Relaxed point defects in TeSeAc4S4 (P-3m1)

Each is one defect in a periodic cell, named by the atoms that it adds and removes. Nearby atoms may have rearranged, and its site needn't be the most stable one. Unless it was free, the lattice is the bulk crystal's, which may come from another functional.

Br in place of one S atom (Ac48BrS47Se12Te12, charge +1), relaxed in r2SCAN+rVV10:
120
Lattice="0 0 15.5305 14.5893 8.4231 0 0 16.8462 0" pbc="T T T"
Te 7.284 4.209 0.005
Te 4.849 8.413 0.005
Te 9.729 8.429 0
Te 7.301 12.633 0.004
Te 2.425 12.65 0.003
Te 9.734 16.835 0.003
Te 14.587 16.833 0.003
Te 4.852 16.853 0.001
Te 12.159 21.072 0.004
Ac 14.584 11.231 1.925
Ac 2.413 7.016 2.133
Ac 7.281 7.013 2.125
Ac 12.148 7.034 2.133
Ac 4.858 11.233 2.115
Ac 9.731 11.22 2.132
Ac 7.303 15.436 2.126
Ac 12.172 15.439 2.135
Ac 2.434 15.46 2.135
Ac 4.851 19.643 2.131
Ac 9.725 19.653 2.115
Ac 14.586 19.668 2.126
S 4.842 5.605 2.933
S 9.719 5.617 2.923
S 2.424 9.828 2.924
S 7.29 9.824 2.922
S 4.862 14.043 2.924
S 9.742 14.028 2.935
S 7.291 18.246 2.923
S 12.16 18.25 2.924
S 14.586 22.485 2.935
S 2.372 1.44 2.987
S 12.208 9.859 2.986
S 14.588 13.971 2.988
S 2.438 7.05 5.119
S 7.282 7.014 5.109
S 4.859 11.233 5.098
S 9.692 11.224 5.118
Br 14.583 11.228 5.138
S 2.45 15.424 5.121
S 7.303 15.437 5.111
S 12.149 15.471 5.121
S 4.892 19.647 5.117
S 9.725 19.654 5.098
S 14.587 19.668 5.111
S 12.133 23.844 5.119
Ac 4.861 5.616 5.912
Ac 7.261 9.817 5.904
Ac 2.434 9.858 5.905
Ac 4.883 14.021 5.905
Ac 9.724 14.039 5.914
Ac 7.322 18.24 5.904
Ac 12.151 18.28 5.905
Ac 9.7 22.442 5.904
Ac 14.586 22.464 5.915
Ac 0 5.793 5.981
Ac 11.996 9.737 5.981
Ac 2.586 18.165 5.98
Se 2.397 4.193 7.717
Se 14.584 8.457 7.722
Se 12.183 12.615 7.72
Se 4.857 8.425 7.764
Se 9.697 8.41 7.767
Se 2.432 12.637 7.765
Se 7.291 12.63 7.766
Se 4.886 16.834 7.766
Se 9.727 16.848 7.765
Se 14.588 16.875 7.766
Se 7.292 21.054 7.765
Se 12.15 21.059 7.766
Ac 2.44 7.034 9.629
Ac 7.28 7.013 9.63
Ac 4.859 11.233 9.631
Ac 9.703 11.236 9.628
Ac 14.582 11.228 9.62
Ac 2.432 15.427 9.626
Ac 7.301 15.436 9.629
Ac 12.143 15.454 9.627
Ac 4.879 19.657 9.629
Ac 9.724 19.653 9.631
Ac 14.585 19.666 9.629
Ac 12.149 23.847 9.628
S 4.85 5.61 10.408
S 9.716 5.616 10.418
S 2.424 9.833 10.418
S 7.287 9.821 10.419
S 12.141 9.82 10.388
S 4.865 14.041 10.417
S 9.731 14.034 10.408
S 14.587 14.048 10.385
S 2.438 18.246 10.386
S 7.295 18.244 10.418
S 12.159 18.253 10.418
S 14.586 22.47 10.408
S 4.867 2.809 12.598
S 2.433 7.024 12.598
S 7.294 7.021 12.604
S 4.859 11.233 12.606
S 9.717 11.233 12.598
S 14.585 11.23 12.596
S 2.429 15.438 12.595
S 7.289 15.445 12.603
S 12.151 15.445 12.596
S 9.726 19.654 12.606
S 14.587 19.651 12.604
S 12.154 23.86 12.597
Ac 4.87 5.621 13.395
Ac 9.722 5.612 13.406
Ac 2.431 9.831 13.408
Ac 7.286 9.828 13.407
Ac 12.143 9.821 13.373
Ac 4.861 14.037 13.406
Ac 9.713 14.044 13.394
Ac 14.587 14.05 13.372
Ac 2.439 18.245 13.372
Ac 7.298 18.251 13.408
Ac 12.154 18.253 13.407
Ac 14.586 22.452 13.394
Te 2.441 4.22 15.5
Te 12.141 12.644 15.5
Te 14.586 25.258 15.503
